Relaxed crystal structures

MgSnAs2 (Pna21), relaxed in r2SCAN+rVV10:
{"group": "Pna2_1", "cell": {"a": 7.337, "b": 8.564, "c": 6.973}, "sites": [["Sn", "4a", 0.0786, 0.1262, 0], ["Mg", "4a", 0.0899, 0.6228, -0.0013], ["As", "4a", 0.0757, 0.1269, 0.3751], ["As", "4a", 0.0863, 0.624, 0.3743]]}

SnAs (Pbam), relaxed in r2SCAN+rVV10:
{"group": "Pbam", "cell": {"a": 12.99, "b": 14.15, "c": 4.036}, "sites": [["Sn", "4g", 0.8636, 0.2926, 0], ["Sn", "4h", 0.1019, 0.2321, 0.5], ["Sn", "4h", 0.9511, 0.0877, 0.5], ["As", "4g", 0.8233, 0.1087, 0], ["As", "4g", 0.0614, 0.3473, 0], ["As", "4h", 0.2689, 0.1243, 0.5]]}

SnAs (Pbam), relaxed in r2SCANh:
{"group": "Pbam", "cell": {"a": 13.083, "b": 15.404, "c": 4.025}, "sites": [["Sn", "4g", 0.8684, 0.276, 0], ["Sn", "4h", 0.1058, 0.2194, 0.5], ["Sn", "4h", 0.9582, 0.084, 0.5], ["As", "4g", 0.831, 0.107, 0], ["As", "4g", 0.0638, 0.3238, 0], ["As", "4h", 0.284, 0.1403, 0.5]]}

CdSnAs4 (Pnma), relaxed in r2SCAN+rVV10:
{"group": "Pnma", "cell": {"a": 14.509, "b": 4.105, "c": 11.061}, "sites": [["Cd", "4c", 0.1699, 0.75, 0.2503], ["Sn", "4c", 0.1288, 0.25, 0.9656], ["As", "4c", 0.0682, 0.25, 0.1857], ["As", "4c", 0.9008, 0.25, 0.1829], ["As", "4c", 0.3331, 0.75, 1.1282], ["As", "4c", 0.3074, 0.25, 0.9926]]}
